Relaxed surfaces of La4NiO8 (Cmmm)

Miller indices refer to the conventional cell with roughly a = 5.3 Å, b = 12.7 Å, c = 5.3 Å. A slab's termination, or an adsorbate's site, needn't be the most stable one. Unless it was free, the lattice is the bulk crystal's, which may come from another functional.

A (110) slab with CO added as an adsorbate (CLa16Ni4O33), relaxed in r2SCAN+U with the first 16 atoms held:
54
Lattice="5.3147 6.8894 0 -5.3147 6.8894 0 0 0 24.1361" pbc="T T F"
La 0.148 2.414 6.72
La 0.148 9.303 6.72
O 2.289 3.154 6.973
O 2.289 10.043 6.974
O -4.018 7.354 7.141
O 1.297 7.354 7.141
O -1.297 7.433 7.151
O 4.018 7.433 7.151
O -0.066 4.964 7.754
La -2.688 5.3 7.812
La 2.627 5.3 7.812
O -0.065 11.853 7.754
Ni -0.017 6.825 8.329
Ni -0.017 13.715 8.329
La -2.657 8.457 9.023
La 2.657 8.457 9.023
O 0.042 1.893 9.083
O 0.043 8.782 9.085
O -4.063 6.341 9.561
O -1.276 6.421 9.59
O 1.255 6.356 9.568
O 4.034 6.432 9.59
O -2.427 3.676 9.937
O -2.442 10.586 9.902
La -0.096 4.336 10.206
La -0.119 11.222 10.205
La 0.075 0.575 11.486
La 0.079 7.473 11.494
O -2.914 8.101 11.702
O 2.428 8.092 11.838
O -4.074 5.355 12.082
O -1.286 5.444 12.124
O 1.252 5.366 12.089
O 4.017 5.426 12.111
O -0.055 3.019 12.615
O -0.088 9.89 12.583
La -2.692 10.193 12.599
La 2.631 10.262 12.604
Ni -0.02 11.828 13.344
Ni -0.021 4.967 13.355
La 2.644 6.401 13.855
La -2.683 6.467 13.924
O 0.023 6.829 13.906
O 0.04 13.689 13.903
O -1.309 4.425 14.545
O 1.299 4.413 14.527
O 1.273 11.215 14.49
O -1.342 11.339 14.533
O -2.529 8.656 14.676
O 2.85 8.691 14.747
La -0.21 9.381 15.041
La 0.038 2.56 15.06
C 2.888 9.04 16.063
O 1.779 9.035 16.642

A (110) slab with CO added as an adsorbate (CLa16Ni4O33), relaxed in r2SCAN+U with the first 16 atoms held:
54
Lattice="5.3147 6.8894 0 -5.3147 6.8894 0 0 0 24.1361" pbc="T T F"
La 0.148 2.414 6.72
La 0.148 9.303 6.72
O 2.289 3.154 6.973
O 2.289 10.043 6.974
O -4.018 7.354 7.141
O 1.297 7.354 7.141
O -1.297 7.433 7.151
O 4.018 7.433 7.151
O -0.066 4.964 7.754
La -2.688 5.3 7.812
La 2.627 5.3 7.812
O -0.065 11.853 7.754
Ni -0.017 6.825 8.329
Ni -0.017 13.715 8.329
La -2.657 8.457 9.023
La 2.657 8.457 9.023
O 0.041 1.89 9.086
O 0.046 8.777 9.085
O -4.062 6.346 9.565
O 1.253 6.342 9.563
O -1.279 6.429 9.591
O 4.036 6.425 9.589
O -2.432 3.699 9.902
O -2.407 10.579 9.91
La -0.125 4.334 10.209
La -0.103 11.217 10.206
La 0.076 0.573 11.469
La 0.093 7.467 11.47
O -2.953 8.121 11.724
O 2.398 8.117 11.731
O -4.066 5.351 12.094
O 1.247 5.367 12.093
O 4.035 5.446 12.128
O -1.284 5.454 12.133
O -0.075 3.028 12.611
O -0.086 9.892 12.601
La -2.702 10.232 12.616
La 2.626 10.222 12.646
Ni -0.01 4.976 13.369
Ni -0.01 11.844 13.366
La -2.667 6.48 13.873
La 2.671 6.484 13.877
O -5.241 6.8 13.927
O 0.069 6.829 13.924
O 1.282 4.373 14.53
O 1.275 11.216 14.525
O -1.317 4.477 14.569
O -2.349 8.647 14.642
O 3.024 8.643 14.642
O -1.327 11.34 14.554
La -0.154 2.464 14.975
La -0.198 9.358 14.955
C 0.06 4.667 16.847
O 0.136 5.757 17.146
